Relaxed point defects in Co21Al2B6 (Fm-3m)

Each is one defect in a periodic cell, named by the atoms that it adds and removes. Nearby atoms may have rearranged, and its site needn't be the most stable one. Unless it was free, the lattice is the bulk crystal's, which may come from another functional.

V in place of one Co atom (Al8B24Co83V, net moment 101.7 μB), relaxed in r2SCAN:
116
Lattice="0 0 -10.3853 10.3853 0 0 0 -10.3853 0" pbc="T T T"
Co 3.972 -9.167 -9.167
Co 6.413 -9.167 -9.167
Co 1.218 -6.413 -9.167
Co 9.167 -6.413 -9.167
Co 1.218 -3.972 -9.167
Co 9.167 -3.972 -9.167
Co 3.972 -1.218 -9.167
Co 6.413 -1.218 -9.167
Co 0 -8.596 -8.596
Co 5.193 -6.969 -8.607
Co 3.416 -5.193 -8.607
Co 6.969 -5.193 -8.607
Co 5.193 -3.416 -8.607
Co 0 -1.789 -8.596
Co 1.789 0 -8.596
Co 8.596 0 -8.596
B 0 -5.193 -8.051
B 5.193 0 -8.051
Al 2.593 -7.792 -7.792
Al 7.792 -7.792 -7.792
Al 2.593 -2.593 -7.792
Al 7.792 -2.593 -7.792
B 0 0 -7.559
B 5.193 -5.193 -7.52
Co 5.193 -8.607 -6.969
Co 0 -6.961 -6.961
Co 1.778 -5.193 -6.969
Co 8.607 -5.193 -6.969
Co 0 -3.424 -6.961
Co 5.193 -1.778 -6.969
Co 3.424 0 -6.961
Co 6.961 0 -6.961
Co 1.218 -9.167 -6.413
Co 9.167 -9.167 -6.413
Co 3.972 -6.414 -6.414
Co 6.414 -6.414 -6.414
Co 3.972 -3.972 -6.414
Co 6.414 -3.972 -6.414
Co 1.218 -1.218 -6.413
Co 9.167 -1.218 -6.413
Co 3.416 -8.607 -5.193
Co 6.969 -8.607 -5.193
B 0 -8.051 -5.193
B 5.193 -7.52 -5.193
Co 1.778 -6.969 -5.193
Co 8.607 -6.969 -5.193
Co 0 -5.193 -5.193
B 2.865 -5.193 -5.193
B 7.52 -5.193 -5.193
Co 1.778 -3.416 -5.193
Co 8.607 -3.416 -5.193
B 5.193 -2.865 -5.193
B 0 -2.334 -5.193
Co 3.416 -1.778 -5.193
Co 6.969 -1.778 -5.193
B 2.334 0 -5.193
Co 5.193 0 -5.193
B 8.051 0 -5.193
Co 1.218 -9.167 -3.972
Co 9.167 -9.167 -3.972
Co 3.972 -6.414 -3.972
Co 6.414 -6.414 -3.972
Co 3.972 -3.972 -3.972
Co 6.414 -3.972 -3.972
Co 1.218 -1.218 -3.972
Co 9.167 -1.218 -3.972
Co 5.193 -8.607 -3.416
Co 0 -6.961 -3.424
Co 1.778 -5.193 -3.416
Co 8.607 -5.193 -3.416
Co 0 -3.424 -3.424
Co 5.193 -1.778 -3.416
Co 3.424 0 -3.424
Co 6.961 0 -3.424
B 5.193 -5.193 -2.865
B 0 0 -2.826
Al 2.593 -7.792 -2.593
Al 7.792 -7.792 -2.593
Al 2.593 -2.593 -2.593
Al 7.792 -2.593 -2.593
B 0 -5.193 -2.334
B 5.193 0 -2.334
Co 0 -8.596 -1.789
Co 5.193 -6.969 -1.778
Co 3.416 -5.193 -1.778
Co 6.969 -5.193 -1.778
Co 5.193 -3.416 -1.778
Co 0 -1.789 -1.789
Co 1.789 0 -1.789
Co 8.596 0 -1.789
Co 3.972 -9.167 -1.218
Co 6.413 -9.167 -1.218
Co 1.218 -6.413 -1.218
Co 9.167 -6.413 -1.218
Co 1.218 -3.972 -1.218
Co 9.167 -3.972 -1.218
Co 3.972 -1.218 -1.218
Co 6.413 -1.218 -1.218
Co 1.789 -8.596 0
Co 8.596 -8.596 0
B 5.193 -8.051 0
B 0 -7.559 0
Co 3.424 -6.961 0
Co 6.961 -6.961 0
B 2.334 -5.193 0
Co 5.193 -5.193 0
B 8.051 -5.193 0
Co 3.424 -3.424 0
Co 6.961 -3.424 0
B 0 -2.826 0
B 5.193 -2.334 0
Co 1.789 -1.789 0
Co 8.596 -1.789 0
V 0 0 0
B 2.826 0 0
B 7.559 0 0

V in place of one Al atom (Al7B24Co84V, net moment 106.4 μB), relaxed in r2SCAN:
116
Lattice="0 0 -10.3853 10.3853 0 0 0 -10.3853 0" pbc="T T T"
Co 0.001 -10.384 -10.384
B 2.862 -10.383 -10.383
B 7.518 -10.382 -10.382
Co 1.776 -8.61 -10.384
B 5.19 -8.054 -10.383
B 0.002 -7.523 -10.383
Co 3.417 -6.968 -10.384
B 2.331 -5.195 -10.383
Co 5.192 -5.194 -10.384
B 8.06 -5.196 -10.382
B 0.003 -2.867 -10.382
B 5.19 -2.326 -10.382
Co 6.4 -9.162 -9.162
Co 9.177 -6.416 -9.162
Co 1.223 -3.985 -9.162
Co 9.165 -3.973 -9.163
Co 3.97 -1.208 -9.162
Co 6.412 -1.22 -9.163
Co 3.936 -9.128 -9.128
Co 1.257 -6.45 -9.128
Co 1.776 -10.384 -8.61
Co 0.001 -8.61 -8.61
Co 5.191 -6.968 -8.61
Co 3.417 -5.194 -8.61
Co 6.971 -5.191 -8.608
Co 5.195 -3.414 -8.608
Co 10.383 -1.778 -8.608
Co 8.607 -0.002 -8.608
B 5.19 -10.383 -8.054
B 0.002 -5.195 -8.054
V 2.596 -7.789 -7.789
Al 7.789 -7.789 -7.789
Al 2.596 -2.596 -7.789
Al 7.789 -2.596 -7.789
B 0.002 -10.383 -7.523
B 5.19 -5.195 -7.523
Co 3.417 -10.384 -6.968
Co 5.191 -8.61 -6.968
Co 0.001 -6.968 -6.968
Co 1.776 -5.194 -6.968
Co 8.607 -5.191 -6.969
Co 10.383 -3.414 -6.969
Co 5.195 -1.778 -6.969
Co 6.971 -0.002 -6.969
Co 9.177 -9.162 -6.416
Co 1.257 -9.128 -6.45
Co 3.936 -6.45 -6.45
Co 6.4 -6.416 -6.416
Co 3.97 -3.985 -6.416
Co 6.412 -3.973 -6.415
Co 1.223 -1.208 -6.416
Co 9.165 -1.22 -6.415
B 2.331 -10.383 -5.195
Co 5.192 -10.384 -5.194
B 8.06 -10.382 -5.196
Co 3.417 -8.61 -5.194
Co 6.971 -8.608 -5.191
B 0.002 -8.054 -5.195
B 5.19 -7.523 -5.195
Co 1.776 -6.968 -5.194
Co 8.607 -6.969 -5.191
Co 0.001 -5.194 -5.194
B 2.862 -5.195 -5.195
B 7.518 -5.196 -5.196
Co 1.777 -3.414 -5.191
Co 8.608 -3.415 -5.192
B 5.19 -2.867 -5.196
B 0.003 -2.326 -5.196
Co 3.416 -1.778 -5.191
Co 6.97 -1.777 -5.192
Co 1.223 -9.162 -3.985
Co 9.165 -9.163 -3.973
Co 3.97 -6.416 -3.985
Co 6.412 -6.415 -3.973
Co 3.97 -3.973 -3.973
Co 6.413 -3.972 -3.972
Co 1.223 -1.22 -3.973
Co 9.165 -1.221 -3.972
Co 5.195 -8.608 -3.414
Co 10.383 -6.969 -3.414
Co 1.777 -5.191 -3.414
Co 8.608 -5.192 -3.415
Co 0 -3.415 -3.415
Co 5.193 -1.777 -3.415
Co 3.416 -0.002 -3.414
Co 6.97 0 -3.415
B 0.003 -10.382 -2.867
B 5.19 -5.196 -2.867
Al 2.596 -7.789 -2.596
Al 7.789 -7.789 -2.596
Al 2.596 -2.596 -2.596
Al 7.789 -2.596 -2.596
B 5.19 -10.382 -2.326
B 0.003 -5.196 -2.326
Co 10.383 -8.608 -1.778
Co 5.195 -6.969 -1.778
Co 3.416 -5.191 -1.778
Co 6.97 -5.192 -1.777
Co 5.193 -3.415 -1.777
Co 0 -1.777 -1.777
Co 1.777 -0.002 -1.778
Co 8.608 0 -1.777
Co 3.97 -9.162 -1.208
Co 6.412 -9.163 -1.22
Co 1.223 -6.416 -1.208
Co 9.165 -6.415 -1.22
Co 1.223 -3.973 -1.22
Co 9.165 -3.972 -1.221
Co 3.97 -1.22 -1.22
Co 6.413 -1.221 -1.221
Co 8.607 -8.608 -0.002
Co 6.971 -6.969 -0.002
Co 3.416 -3.414 -0.002
Co 6.97 -3.415 0
Co 1.777 -1.778 -0.002
Co 8.608 -1.777 0

V in place of one B atom (Al8B23Co84V, net moment 104.6 μB), relaxed in r2SCAN:
116
Lattice="0 0 -10.3853 10.3853 0 0 0 -10.3853 0" pbc="T T T"
Co 6.441 -9.161 -9.161
Co 1.206 -6.394 -9.157
Co 9.151 -6.402 -9.157
Co 1.206 -3.991 -9.157
Co 9.151 -3.983 -9.157
Co 6.441 -1.224 -9.161
Co 4.033 -9.09 -9.09
Co 4.033 -1.295 -9.09
Co 10.373 -8.597 -8.597
Co 5.226 -6.945 -8.603
Co 3.421 -5.193 -8.612
Co 6.966 -5.193 -8.603
Co 5.226 -3.44 -8.603
Co 10.373 -1.788 -8.597
Co 8.622 0 -8.616
Co 1.704 0 -8.473
B 5.223 0 -8.052
B 10.369 -5.193 -8.03
Al 2.563 -7.766 -7.766
Al 7.798 -7.785 -7.785
Al 2.563 -2.619 -7.766
Al 7.798 -2.6 -7.785
B 5.186 -5.193 -7.495
B 10.331 0 -7.484
Co 10.376 -6.964 -6.964
Co 1.78 -5.193 -6.967
Co 8.601 -5.193 -6.959
Co 10.376 -3.421 -6.964
Co 3.441 0 -6.955
Co 6.979 0 -6.965
Co 5.226 -8.603 -6.945
Co 5.226 -1.783 -6.945
Co 1.206 -9.157 -6.394
Co 9.151 -9.157 -6.402
Co 3.971 -6.413 -6.413
Co 6.418 -6.415 -6.415
Co 3.971 -3.972 -6.413
Co 6.418 -3.971 -6.415
Co 1.206 -1.228 -6.394
Co 9.151 -1.228 -6.402
Co 3.421 -8.612 -5.193
Co 6.966 -8.603 -5.193
B 10.369 -8.03 -5.193
B 5.186 -7.495 -5.193
Co 1.78 -6.967 -5.193
Co 8.601 -6.959 -5.193
Co 0.011 -5.193 -5.193
B 2.871 -5.193 -5.193
B 7.511 -5.193 -5.193
Co 1.78 -3.419 -5.193
Co 8.601 -3.427 -5.193
B 5.186 -2.89 -5.193
B 10.369 -2.355 -5.193
Co 3.421 -1.774 -5.193
Co 6.966 -1.782 -5.193
B 2.333 0 -5.193
Co 5.203 0 -5.193
B 8.057 0 -5.193
Co 1.206 -9.157 -3.991
Co 9.151 -9.157 -3.983
Co 3.971 -6.413 -3.972
Co 6.418 -6.415 -3.971
Co 3.971 -3.972 -3.972
Co 6.418 -3.971 -3.971
Co 1.206 -1.228 -3.991
Co 9.151 -1.228 -3.983
Co 5.226 -8.603 -3.44
Co 10.376 -6.964 -3.421
Co 1.78 -5.193 -3.419
Co 8.601 -5.193 -3.427
Co 10.376 -3.421 -3.421
Co 5.226 -1.783 -3.44
Co 3.441 0 -3.43
Co 6.979 0 -3.42
B 5.186 -5.193 -2.89
B 10.331 0 -2.901
Al 2.563 -7.766 -2.619
Al 7.798 -7.785 -2.6
Al 2.563 -2.619 -2.619
Al 7.798 -2.6 -2.6
B 10.369 -5.193 -2.355
B 5.223 0 -2.334
Co 1.704 0 -1.912
Co 10.373 -8.597 -1.788
Co 5.226 -6.945 -1.783
Co 3.421 -5.193 -1.774
Co 6.966 -5.193 -1.782
Co 5.226 -3.44 -1.783
Co 10.373 -1.788 -1.788
Co 8.622 0 -1.769
Co 4.033 -9.09 -1.295
Co 4.033 -1.295 -1.295
Co 6.441 -9.161 -1.224
Co 1.206 -6.394 -1.228
Co 9.151 -6.402 -1.228
Co 1.206 -3.991 -1.228
Co 9.151 -3.983 -1.228
Co 6.441 -1.224 -1.224
Co 8.622 -8.616 0
Co 1.704 -8.473 0
B 5.223 -8.052 0
B 10.331 -7.484 0
Co 3.441 -6.955 0
Co 6.979 -6.965 0
B 2.333 -5.193 0
Co 5.203 -5.193 0
B 8.057 -5.193 0
Co 3.441 -3.43 0
Co 6.979 -3.42 0
B 10.331 -2.901 0
B 5.223 -2.334 0
Co 1.704 -1.912 0
Co 8.622 -1.769 0
Co 0.064 0 0
V 2.824 0 0
B 7.533 0 0
